Relaxed crystal structures

BaTiO3 (R3m), relaxed in HSEsol:
{"group": "R3m", "cell": {"a": 5.603, "c": 6.889}, "sites": [["Ba", "3a", 0, 0, 0], ["Ti", "3a", 0, 0, 0.4882], ["O", "9b", 0.164, 0.836, 0.3473]]}
